Relaxed crystal structures

Hf7TiO16 (P1), relaxed in r2SCAN:
{"group": "P1", "cell": {"a": 7.06, "b": 7.124, "c": 7.235, "alpha": 118.87, "beta": 119.17, "gamma": 90.49}, "sites": [["Hf", "1a", 0, 0, 0], ["Hf", "1a", 0.0075, 0.5163, 0.0634], ["Hf", "1a", 0.0269, 0.5351, 0.5632], ["Hf", "1a", 0.4781, 0.4805, 0.4979], ["Hf", "1a", 0.4913, 0.5043, 0.9958], ["Hf", "1a", 0.5164, 0.0303, 0.5565], ["Hf", "1a", 0.9709, 0.9864, 0.4948], ["Ti", "1a", 0.5167, 0.0335, 0.071], ["O", "1a", 0.0901, 0.3517, 0.2545], ["O", "1a", 0.1578, 0.5201, 0.8902], ["O", "1a", 0.1704, 0.915, 0.8098], ["O", "1a", 0.2937, 0.1664, 0.6597], ["O", "1a", 0.3516, 0.706, 0.3921], ["O", "1a", 0.3646, 0.1249, 0.3001], ["O", "1a", 0.3793, 0.6273, 0.7487], ["O", "1a", 0.4819, 0.3355, 0.1593], ["O", "1a", 0.5891, 0.8594, 0.2433], ["O", "1a", 0.6491, 0.0246, 0.9026], ["O", "1a", 0.6568, 0.4096, 0.7998], ["O", "1a", 0.8001, 0.6686, 0.6678], ["O", "1a", 0.8363, 0.2129, 0.3938], ["O", "1a", 0.8638, 0.6293, 0.3029], ["O", "1a", 0.8755, 0.1294, 0.7555], ["O", "1a", 0.9851, 0.8443, 0.1669]]}

Hf7SnO16 (P1), relaxed in r2SCAN:
{"group": "P1", "cell": {"a": 10.254, "b": 5.143, "c": 5.341, "alpha": 89.76, "beta": 98.66, "gamma": 89.27}, "sites": [["Sn", "1a", 0.1296, 0.0267, 0.1927], ["Hf", "1a", 0.6361, 0.0406, 0.208], ["Hf", "1a", 0.3612, 0.5441, 0.298], ["Hf", "1a", 0.8631, 0.5323, 0.2877], ["Hf", "1a", 0.3637, 0.969, 0.7951], ["Hf", "1a", 0.8586, 0.9552, 0.7825], ["Hf", "1a", 0.1368, 0.4585, 0.7141], ["Hf", "1a", 0.6364, 0.4618, 0.7077], ["O", "1a", 0.0391, 0.3193, 0.3559], ["O", "1a", 0.5326, 0.3245, 0.3571], ["O", "1a", 0.4677, 0.8235, 0.1457], ["O", "1a", 0.9634, 0.814, 0.1355], ["O", "1a", 0.4689, 0.6896, 0.644], ["O", "1a", 0.9664, 0.6765, 0.6357], ["O", "1a", 0.0299, 0.1744, 0.8477], ["O", "1a", 0.5333, 0.1833, 0.8591], ["O", "1a", 0.2248, 0.7855, 0.4739], ["O", "1a", 0.7247, 0.7539, 0.4714], ["O", "1a", 0.2707, 0.2482, 0.0483], ["O", "1a", 0.7755, 0.253, 0.0227], ["O", "1a", 0.2877, 0.2799, 0.5616], ["O", "1a", 0.7749, 0.2424, 0.5215], ["O", "1a", 0.2252, 0.7394, 0.9753], ["O", "1a", 0.7245, 0.742, 0.9717]]}

Zr7SnO16 (P1), relaxed in r2SCAN:
{"group": "P1", "cell": {"a": 7.352, "b": 7.274, "c": 6.86, "alpha": 116.17, "beta": 63.12, "gamma": 89.68}, "sites": [["Sn", "1a", 0.0483, 0.9785, 0.1957], ["Zr", "1a", 0.5525, 0.4912, 0.2128], ["Zr", "1a", 0.4834, 0.0553, 0.292], ["Zr", "1a", 0.9907, 0.5478, 0.2894], ["Zr", "1a", 0.449, 0.5122, 0.7905], ["Zr", "1a", 0.9481, 0.0118, 0.7854], ["Zr", "1a", 0.0113, 0.4451, 0.7124], ["Zr", "1a", 0.5106, 0.9504, 0.7124], ["O", "1a", 0.0173, 0.2977, 0.3564], ["O", "1a", 0.515, 0.8074, 0.3577], ["O", "1a", 0.8035, 0.014, 0.1419], ["O", "1a", 0.3079, 0.5103, 0.1421], ["O", "1a", 0.489, 0.1943, 0.6429], ["O", "1a", 0.985, 0.6907, 0.6397], ["O", "1a", 0.6929, 0.4884, 0.8583], ["O", "1a", 0.194, 0.9816, 0.8524], ["O", "1a", 0.3685, 0.3942, 0.4766], ["O", "1a", 0.8768, 0.8945, 0.4681], ["O", "1a", 0.3768, 0.8706, 0.0372], ["O", "1a", 0.885, 0.3681, 0.0318], ["O", "1a", 0.141, 0.1183, 0.5432], ["O", "1a", 0.6365, 0.6166, 0.5323], ["O", "1a", 0.1087, 0.6335, 0.9763], ["O", "1a", 0.6107, 0.1294, 0.9723]]}

Ge7SiO16 (P2), relaxed in r2SCAN:
{"group": "P2", "cell": {"a": 7.053, "b": 7.05, "c": 7.057, "beta": 89.97}, "sites": [["Si", "1a", 0, 0.3284, 0], ["Ge", "1c", 0.5, 0.8205, 0], ["Ge", "1b", 0, 0.6819, 0.5], ["Ge", "1d", 0.5, 0.1739, 0.5], ["Ge", "2e", 0.681, 0.4976, 0.2506], ["Ge", "2e", 0.1733, 0.0044, 0.2441], ["O", "2e", 0.0376, 0.2032, 0.1896], ["O", "2e", 0.5314, 0.6892, 0.2064], ["O", "2e", 0.9765, 0.813, 0.7085], ["O", "2e", 0.4635, 0.301, 0.7086], ["O", "2e", 0.8047, 0.5346, 0.4612], ["O", "2e", 0.3026, 0.0323, 0.4529], ["O", "2e", 0.181, 0.4626, 0.951], ["O", "2e", 0.6964, 0.9648, 0.9615]]}

Ge7SiO16 (Pmmm), relaxed in r2SCAN:
{"group": "Pmmm", "cell": {"a": 6.193, "b": 6.204, "c": 5.692}, "sites": [["Si", "1a", 0, 0, 0], ["Ge", "1c", 0, 0, 0.5], ["Ge", "1f", 0.5, 0.5, 0], ["Ge", "1h", 0.5, 0.5, 0.5], ["Ge", "2s", 0.5, 0, 0.248], ["Ge", "2r", 0, 0.5, 0.2478], ["O", "2i", 0.2992, 0, 0], ["O", "2j", 0.305, 0, 0.5], ["O", "2k", 0.1956, 0.5, 0], ["O", "2l", 0.193, 0.5, 0.5], ["O", "4v", 0.5, 0.3054, 0.2501], ["O", "4u", 0, 0.1891, 0.2384]]}

Hf7SnO16 (P2), relaxed in r2SCAN:
{"group": "P2", "cell": {"a": 4.892, "b": 11.473, "c": 5.22, "beta": 90.25}, "sites": [["Sn", "1a", 0, 0.0859, 0], ["Hf", "1a", 0, 0.5877, 0], ["Hf", "1b", 0, 0.4096, 0.5], ["Hf", "1b", 0, 0.9103, 0.5], ["Hf", "1c", 0.5, 0.3376, 0], ["Hf", "1c", 0.5, 0.8387, 0], ["Hf", "1d", 0.5, 0.1602, 0.5], ["Hf", "1d", 0.5, 0.6598, 0.5], ["O", "2e", 0.2699, 0.1962, 0.171], ["O", "2e", 0.2739, 0.6971, 0.1721], ["O", "2e", 0.7216, 0.3033, 0.3294], ["O", "2e", 0.7246, 0.8035, 0.3286], ["O", "2e", 0.2249, 0.0539, 0.6746], ["O", "2e", 0.2253, 0.5533, 0.6725], ["O", "2e", 0.7741, 0.4464, 0.8268], ["O", "2e", 0.7735, 0.9475, 0.8262]]}

Hf7TeO16 (P1), relaxed in r2SCAN:
{"group": "P1", "cell": {"a": 10.309, "b": 5.208, "c": 5.336, "alpha": 90.03, "beta": 98.75, "gamma": 89.82}, "sites": [["Te", "1a", 0.1209, 0.0485, 0.1872], ["Hf", "1a", 0.635, 0.0408, 0.2058], ["Hf", "1a", 0.3633, 0.5409, 0.3013], ["Hf", "1a", 0.8578, 0.5379, 0.2914], ["Hf", "1a", 0.3633, 0.9575, 0.7943], ["Hf", "1a", 0.855, 0.9514, 0.78], ["Hf", "1a", 0.1482, 0.4682, 0.7103], ["Hf", "1a", 0.6364, 0.4558, 0.7095], ["O", "1a", 0.036, 0.3465, 0.3402], ["O", "1a", 0.5365, 0.3277, 0.3522], ["O", "1a", 0.4672, 0.8276, 0.1524], ["O", "1a", 0.9543, 0.8391, 0.1448], ["O", "1a", 0.4759, 0.6819, 0.6515], ["O", "1a", 0.9664, 0.6709, 0.649], ["O", "1a", 0.0334, 0.1668, 0.8492], ["O", "1a", 0.5366, 0.1708, 0.8528], ["O", "1a", 0.2371, 0.7382, 0.5064], ["O", "1a", 0.7252, 0.7568, 0.4739], ["O", "1a", 0.2752, 0.2658, 0.0229], ["O", "1a", 0.7759, 0.256, 0.0227], ["O", "1a", 0.2874, 0.2528, 0.5459], ["O", "1a", 0.7774, 0.2424, 0.5212], ["O", "1a", 0.2269, 0.7385, 0.982], ["O", "1a", 0.7243, 0.7397, 0.9735]]}

Hf7SnO16 (P1), relaxed in r2SCAN:
{"group": "P1", "cell": {"a": 5.123, "b": 5.15, "c": 10.67, "alpha": 89.8, "beta": 98.8, "gamma": 89.42}, "sites": [["Sn", "1a", 0.261, 0.0275, 0.0975], ["Hf", "1a", 0.2745, 0.042, 0.6042], ["Hf", "1a", 0.725, 0.5336, 0.1473], ["Hf", "1a", 0.7232, 0.5432, 0.6441], ["Hf", "1a", 0.7291, 0.9661, 0.3947], ["Hf", "1a", 0.7155, 0.9549, 0.8937], ["Hf", "1a", 0.2786, 0.4617, 0.3556], ["Hf", "1a", 0.2688, 0.4561, 0.854], ["O", "1a", 0.0774, 0.3216, 0.1775], ["O", "1a", 0.0641, 0.324, 0.6765], ["O", "1a", 0.9255, 0.8171, 0.0701], ["O", "1a", 0.9358, 0.824, 0.5723], ["O", "1a", 0.9368, 0.6818, 0.3202], ["O", "1a", 0.93, 0.6757, 0.8216], ["O", "1a", 0.0702, 0.1802, 0.4276], ["O", "1a", 0.0567, 0.1732, 0.924], ["O", "1a", 0.4515, 0.777, 0.2352], ["O", "1a", 0.4452, 0.756, 0.7373], ["O", "1a", 0.5423, 0.2451, 0.0165], ["O", "1a", 0.551, 0.2569, 0.5158], ["O", "1a", 0.5697, 0.267, 0.2724], ["O", "1a", 0.5488, 0.2445, 0.7641], ["O", "1a", 0.4532, 0.7461, 0.4864], ["O", "1a", 0.4451, 0.7345, 0.9871]]}
